Relaxed structures: CaRu6P4

One point defect at a time was put into CaRu6P4: Ru vacancy (11-fold site); N interstitial. The perfect cell has 33 atoms. Its lattice was held, and the atoms relaxed.

CaRu6P4 (P-6m2), relaxed in r2SCAN:
{"group": "P-6m2", "cell": {"a": 6.945, "c": 3.665}, "sites": [["Ca", "1a", 0, 0, 0], ["P", "1c", "1/3", "2/3", 0], ["P", "3k", 0.3764, 0.1882, 0.5], ["Ru", "3j", 0.5367, 0.0734, 0], ["Ru", "3k", 0.2006, 0.4012, 0.5]]}

CaRu6P4 (P-6m2), relaxed in PBEsol:
{"group": "P-6m2", "cell": {"a": 6.908, "c": 3.648}, "sites": [["Ca", "1a", 0, 0, 0], ["P", "1c", "1/3", "2/3", 0], ["P", "3k", 0.3788, 0.1894, 0.5], ["Ru", "3j", 0.5365, 0.073, 0], ["Ru", "3k", 0.2004, 0.4008, 0.5]]}

A neutral Ru vacancy (11-fold site) in CaRu6P4 (P-6m2), 33-atom cell, relaxed in r2SCAN:
32
Lattice="3.4726 -6.0147 -3.665 -6.9452 0 -3.665 3.4726 6.0147 -3.665" pbc="T T T"
Ru -2.061 2.783 -7.373
Ru 1.301 -3.176 -7.328
P 3.476 -2.043 -7.284
Ca 0.064 0.051 -7.342
Ru 3.505 0.394 -7.288
Ru -3.449 -3.616 -5.649
Ru -2.071 -1.198 -5.644
P -1.472 -4.915 -5.537
P 1.471 -4.891 -5.488
P 0.012 -2.265 -5.532
Ru -4.849 -1.216 -5.502
Ru 2.101 -1.208 -5.493
P -4.977 1.122 -5.463
P 5.005 1.12 -5.498
P -1.974 1.172 -5.507
P 1.973 1.156 -5.486
Ru 0.019 2.408 -5.492
P -3.425 3.732 -5.458
P 3.458 3.728 -5.509
Ru -1.341 4.784 -5.498
Ru 1.396 4.794 -5.504
Ru 3.474 -3.623 -5.351
Ru 4.88 -1.219 -5.346
Ru -1.398 -3.245 -3.741
Ru 1.294 -3.217 -3.652
P -3.438 -1.989 -3.711
P 3.364 -1.942 -3.665
Ca -0.02 0.011 -3.665
Ru -3.544 0.462 -3.667
Ru 3.433 0.488 -3.678
Ca 3.46 5.934 -3.653
Ru 2.111 2.833 -3.589

A neutral Ru vacancy (11-fold site) in CaRu6P4 (P-6m2), 33-atom cell, relaxed in PBEsol:
32
Lattice="3.4539 -5.9824 -3.6476 -6.9079 0 -3.6476 3.4539 5.9824 -3.6476" pbc="T T T"
Ru 1.304 -3.168 -7.292
P 3.459 -2.028 -7.25
Ca 0.065 0.056 -7.307
Ru 3.48 0.394 -7.259
Ru -2.055 2.772 -7.332
Ru -3.432 -3.597 -5.617
Ru -2.058 -1.191 -5.614
P -1.455 -4.874 -5.516
P 1.451 -4.855 -5.463
P 0.007 -2.272 -5.511
Ru -4.825 -1.206 -5.476
Ru 2.086 -1.201 -5.467
P 4.964 1.122 -5.471
P -1.977 1.171 -5.48
P 1.974 1.157 -5.463
Ru 0.018 2.395 -5.466
P 3.439 3.694 -5.48
Ru -1.34 4.762 -5.471
Ru 1.389 4.769 -5.477
P -4.937 1.13 -5.432
P -3.414 3.697 -5.427
Ru 3.457 -3.605 -5.329
Ru 4.853 -1.212 -5.326
Ru -1.389 -3.222 -3.723
P -3.422 -1.981 -3.692
Ru -3.513 0.455 -3.651
Ru 3.416 0.482 -3.66
Ru 1.29 -3.2 -3.635
P 3.358 -1.939 -3.648
Ca -0.018 0.01 -3.648
Ru 2.096 2.814 -3.572
Ca 3.438 5.898 -3.635

A neutral N interstitial in CaRu6P4 (P-6m2), 33-atom cell, relaxed in r2SCAN:
34
Lattice="3.4726 -6.0147 -3.665 -6.9452 0 -3.665 3.4726 6.0147 -3.665" pbc="T T T"
Ru -1.389 -3.211 -7.361
Ca -0.108 -0.031 -7.415
Ru -3.402 0.47 -7.356
Ru 3.515 0.496 -7.36
Ca -3.439 -5.957 -7.344
Ru 1.329 -3.204 -7.344
P 3.45 -1.98 -7.344
Ru -2.079 2.853 -7.341
Ru 4.848 -1.175 -5.554
P -1.525 -4.854 -5.473
P 1.51 -4.834 -5.502
Ru -3.453 -3.567 -5.494
Ru 3.463 -3.545 -5.539
P -0.045 -2.299 -5.529
Ru -2.096 -1.172 -5.511
Ru 2.039 -1.168 -5.526
Ru -4.849 -1.15 -5.529
N 0.901 0.558 -5.511
P -4.999 1.164 -5.55
P -2.047 1.168 -5.494
P 5.036 1.173 -5.535
P 2.312 1.373 -5.511
Ru -0.025 2.408 -5.497
P -3.464 3.782 -5.521
P 3.501 3.831 -5.488
Ru -1.372 4.828 -5.484
Ru 1.374 4.844 -5.468
Ru 1.399 -3.17 -3.682
Ru -1.327 -3.124 -3.667
P -3.468 -1.95 -3.668
P 3.489 -1.971 -3.69
Ru -3.508 0.46 -3.661
Ru 2.154 2.853 -3.663
Ca -0.114 -0.021 -3.607

A neutral N interstitial in CaRu6P4 (P-6m2), 33-atom cell, relaxed in PBEsol:
34
Lattice="3.4539 -5.9824 -3.6476 -6.9079 0 -3.6476 3.4539 5.9824 -3.6476" pbc="T T T"
Ca -0.105 -0.032 -7.39
Ca -3.427 -5.929 -7.309
Ru -1.375 -3.189 -7.326
Ru 1.334 -3.18 -7.309
P 3.435 -1.967 -7.309
Ru -3.396 0.462 -7.312
Ru 3.492 0.488 -7.33
Ru -2.066 2.827 -7.307
P -1.504 -4.822 -5.456
P 1.49 -4.8 -5.477
Ru -3.435 -3.549 -5.477
Ru 3.443 -3.525 -5.503
P -0.038 -2.29 -5.502
Ru -2.08 -1.163 -5.485
Ru 4.82 -1.165 -5.524
Ru -4.824 -1.144 -5.494
Ru 2.024 -1.147 -5.497
N 0.886 0.549 -5.485
P -4.96 1.166 -5.515
P -2.035 1.169 -5.469
P 4.997 1.172 -5.509
P 2.311 1.372 -5.485
Ru -0.014 2.383 -5.473
P -3.445 3.748 -5.494
P 3.481 3.798 -5.462
Ru -1.364 4.801 -5.468
Ru 1.368 4.814 -5.446
Ru -1.331 -3.115 -3.658
Ru 1.382 -3.146 -3.664
P 3.47 -1.958 -3.667
P -3.448 -1.942 -3.656
Ca -0.113 -0.019 -3.58
Ru -3.482 0.46 -3.644
Ru 2.135 2.837 -3.64
